Relaxed surfaces of Sr5Rh16O32 (P1)

Miller indices refer to the conventional cell with roughly a = 9.2 Å, b = 6.1 Å, c = 10.9 Å, alpha = 90.0°, beta = 90.0°, gamma = 90.0°. A slab's termination, or an adsorbate's site, needn't be the most stable one. Unless it was free, the lattice is the bulk crystal's, which may come from another functional.

A (001) slab (32 O, 16 Rh and 5 Sr atoms, net moment 0.9 μB), relaxed in r2SCAN with the first 23 atoms held:
53
Lattice="6.158 0 0 -0.0072 9.1857 0 0 0 25.5033" pbc="T T F"
O 0.745 8.448 10.748
O 3.852 8.455 10.756
Rh 0.782 3.85 11.122
Rh 3.834 3.814 11.102
Rh 5.388 0.516 11.221
Rh 2.303 0.442 11.271
O 0.783 1.802 11.74
O 3.831 1.791 11.751
Sr 5.37 6.767 11.764
O 2.317 4.33 12.332
O 5.379 4.304 12.367
O 5.388 8.9 13.149
O 2.292 8.899 13.184
Sr 2.306 2.205 13.735
Sr 5.39 2.192 13.72
O 0.758 6.43 13.826
O 3.856 6.44 13.832
Rh 2.31 5.198 14.205
Rh 5.386 5.166 14.287
Rh 0.775 8.379 14.402
Rh 3.83 8.414 14.385
O 0.775 3.894 14.697
O 3.845 3.885 14.705
O 0.779 4.858 7.784
O 3.827 4.939 7.776
Sr 0.779 2.392 8.33
O 2.314 7.292 8.397
O 5.367 7.286 8.391
Rh 0.766 8.434 8.812
Rh 3.838 8.485 8.808
Rh 5.362 5.348 8.878
Rh 2.315 5.38 8.902
O 5.406 0.626 9.135
O 2.287 0.606 9.184
O 2.3 3.538 9.816
O 5.396 3.523 9.824
O 0.754 5.625 10.211
O 3.843 5.612 10.226
O 0.77 1.05 15.247
O 3.846 1.063 15.268
O 2.31 8.121 15.706
O 5.372 8.134 15.692
O 2.332 5.231 16.306
O 5.369 5.245 16.356
Rh 2.289 0.779 16.625
Rh 5.406 0.782 16.627
Rh 0.774 3.915 16.677
Rh 3.848 3.867 16.671
O 2.3 2.717 17.106
O 5.4 2.721 17.115
Sr 3.845 7.014 17.205
O 3.849 0.282 17.747
O 0.769 0.353 17.728

A (100) slab (64 O, 32 Rh and 10 Sr atoms, net moment 0.4 μB), relaxed in r2SCAN with the first 56 atoms held:
106
Lattice="6.158 0 0 -0.0017 10.8973 0 0 0 33.5436" pbc="T T F"
Sr 2.305 7.188 12.094
Sr 5.388 7.202 12.082
Sr 0.783 1.733 12.293
O 2.283 3.785 12.678
O 5.413 3.77 12.684
O 5.393 0.204 13.45
O 2.304 0.212 13.464
Rh 0.78 9.8 13.741
Rh 3.832 9.82 13.705
O 0.773 6.225 13.783
O 3.843 6.217 13.774
Rh 3.845 4.168 13.919
Rh 0.772 4.199 14.019
O 2.315 8.59 14.221
O 5.378 8.554 14.195
O 0.779 2.324 14.768
O 3.834 2.323 14.753
Rh 5.384 6.634 15.055
Rh 2.308 6.716 15.087
Rh 5.382 1.139 15.239
O 5.372 4.637 15.221
O 2.325 4.699 15.203
Rh 2.307 1.118 15.274
O 0.759 10.721 15.54
O 3.848 10.723 15.515
O 0.756 7.094 16.319
O 3.855 7.088 16.33
Sr 5.369 9.156 16.658
Sr 3.84 3.703 16.886
O 2.326 1.654 17.26
O 5.353 1.656 17.254
O 2.301 5.213 18.034
O 5.376 5.23 18.049
Rh 0.774 6.517 18.268
Rh 3.828 6.534 18.304
O 0.743 10.171 18.339
O 3.85 10.163 18.346
Rh 0.761 1.273 18.486
Rh 3.838 1.244 18.589
O 2.29 7.735 18.789
O 5.386 7.769 18.79
O 0.764 3.115 19.345
O 3.837 3.116 19.357
Rh 2.294 9.647 19.519
Rh 5.379 9.697 19.593
O 2.279 0.751 19.773
O 5.396 0.805 19.794
Rh 2.298 4.301 19.851
Rh 5.382 4.296 19.854
O 0.76 5.631 20.129
O 3.839 5.633 20.152
O 0.774 9.177 20.879
O 3.822 9.166 20.868
Sr 2.297 7.182 21.28
Sr 5.381 7.197 21.268
Sr 0.776 1.727 21.479
Sr 3.849 3.608 7.73
O 2.358 1.724 8.265
O 5.344 1.726 8.266
O 2.326 5.225 8.806
O 5.371 5.224 8.809
O 0.769 10.2 9.125
O 3.85 10.2 9.145
Rh 0.769 6.548 9.199
Rh 3.848 6.571 9.22
Rh 0.772 1.275 9.35
Rh 3.852 1.258 9.472
O 5.394 7.782 9.544
O 2.302 7.78 9.55
O 0.77 3.105 10.214
O 3.849 3.131 10.184
Rh 2.305 9.66 10.32
Rh 5.393 9.661 10.319
O 2.285 0.74 10.626
O 5.419 0.742 10.628
Rh 2.305 4.295 10.672
Rh 5.392 4.293 10.676
O 0.769 5.609 10.94
O 3.848 5.608 10.948
O 0.774 9.157 11.673
O 3.843 9.152 11.66
O 2.284 3.801 21.887
O 5.396 3.793 21.894
O 2.313 0.171 22.61
O 5.376 0.168 22.606
Rh 0.775 9.788 22.919
Rh 3.83 9.797 22.884
O 3.831 6.204 22.956
O 0.771 6.251 22.953
Rh 0.767 4.241 23.218
Rh 3.832 4.168 23.187
O 2.309 8.569 23.364
O 5.375 8.568 23.407
O 3.83 2.335 23.893
O 0.772 2.377 23.981
Rh 5.375 6.661 24.22
Rh 2.312 1.155 24.308
Rh 5.371 1.18 24.285
Rh 2.306 6.743 24.261
O 2.307 4.746 24.423
O 5.37 4.693 24.436
O 3.859 10.73 24.741
O 0.742 10.756 24.764
O 3.865 7.142 25.385
O 0.736 7.16 25.383
Sr 5.378 9.116 25.815

A (100) slab (64 O, 32 Rh and 10 Sr atoms, net moment 3.4 μB), relaxed in r2SCAN with the first 57 atoms held:
106
Lattice="6.158 0 0 -0.0017 10.8973 0 0 0 33.7589" pbc="T T F"
O 0.763 7.1 11.925
O 3.862 7.094 11.935
Sr 5.376 9.162 12.264
Sr 3.847 3.708 12.491
O 2.333 1.66 12.866
O 5.361 1.662 12.86
O 2.308 5.219 13.639
O 5.384 5.236 13.654
Rh 0.781 6.523 13.874
Rh 3.835 6.54 13.909
O 0.75 10.177 13.945
O 3.858 10.169 13.952
Rh 0.768 1.279 14.092
Rh 3.845 1.25 14.195
O 2.297 7.74 14.394
O 5.393 7.775 14.396
O 0.771 3.121 14.951
O 3.844 3.121 14.962
Rh 2.301 9.653 15.124
Rh 5.386 9.702 15.198
O 2.287 0.757 15.378
O 5.404 0.811 15.4
Rh 2.305 4.307 15.456
Rh 5.389 4.302 15.46
O 0.768 5.637 15.735
O 3.846 5.639 15.757
O 0.781 9.183 16.484
O 3.829 9.172 16.473
Sr 2.305 7.188 16.886
Sr 5.388 7.202 16.873
Sr 0.783 1.733 17.085
O 2.283 3.785 17.47
O 5.413 3.77 17.475
O 5.393 0.204 18.241
O 2.304 0.212 18.256
Rh 0.78 9.8 18.532
Rh 3.832 9.82 18.496
O 0.773 6.225 18.574
O 3.843 6.217 18.566
Rh 3.845 4.168 18.711
Rh 0.772 4.199 18.81
O 2.315 8.59 19.012
O 5.378 8.554 18.986
O 3.834 2.323 19.545
O 0.779 2.324 19.559
Rh 5.384 6.634 19.847
Rh 2.308 6.716 19.879
Rh 5.382 1.139 20.031
O 5.372 4.637 20.012
O 2.325 4.699 19.994
Rh 2.307 1.118 20.066
O 0.759 10.721 20.331
O 3.848 10.723 20.306
O 0.756 7.094 21.111
O 3.855 7.088 21.121
Sr 5.369 9.156 21.449
Sr 3.84 3.703 21.677
Sr 2.297 6.086 7.704
Sr 0.784 1.807 8.036
O 2.261 3.812 8.297
O 5.452 3.751 8.43
O 2.307 0.169 9.03
O 5.411 0.173 9.041
O 3.879 6.194 9.336
O 0.755 6.205 9.363
Rh 3.849 9.743 9.44
Rh 0.786 9.723 9.461
Rh 3.883 4.152 9.587
Rh 0.762 4.186 9.709
O 2.323 8.495 9.669
O 5.389 8.514 9.773
O 0.786 2.301 10.38
O 3.845 2.309 10.394
Rh 5.39 6.661 10.619
Rh 2.317 6.709 10.674
O 2.342 4.704 10.833
Rh 2.322 1.107 10.887
Rh 5.385 1.131 10.868
O 5.375 4.664 10.884
O 3.847 10.735 11.147
O 0.777 10.74 11.156
O 2.316 1.627 22.062
O 5.36 1.635 22.062
O 2.29 5.264 22.808
O 5.378 5.283 22.816
Rh 0.778 6.551 23.071
Rh 3.813 6.563 23.107
O 3.829 10.106 23.101
O 0.749 10.157 23.109
Rh 0.768 1.253 23.344
Rh 3.827 1.185 23.374
O 2.286 7.732 23.531
O 5.38 7.77 23.579
O 0.772 3.096 24.084
O 3.823 3.056 24.161
Rh 2.288 9.546 24.294
Rh 5.375 9.683 24.353
O 2.29 0.64 24.544
Rh 2.286 4.278 24.501
Rh 5.386 4.253 24.478
O 5.385 0.742 24.593
O 0.736 5.597 24.93
O 3.856 5.572 24.951
O 3.834 9.135 25.468
O 0.749 9.152 25.468
Sr 5.372 7.241 25.982
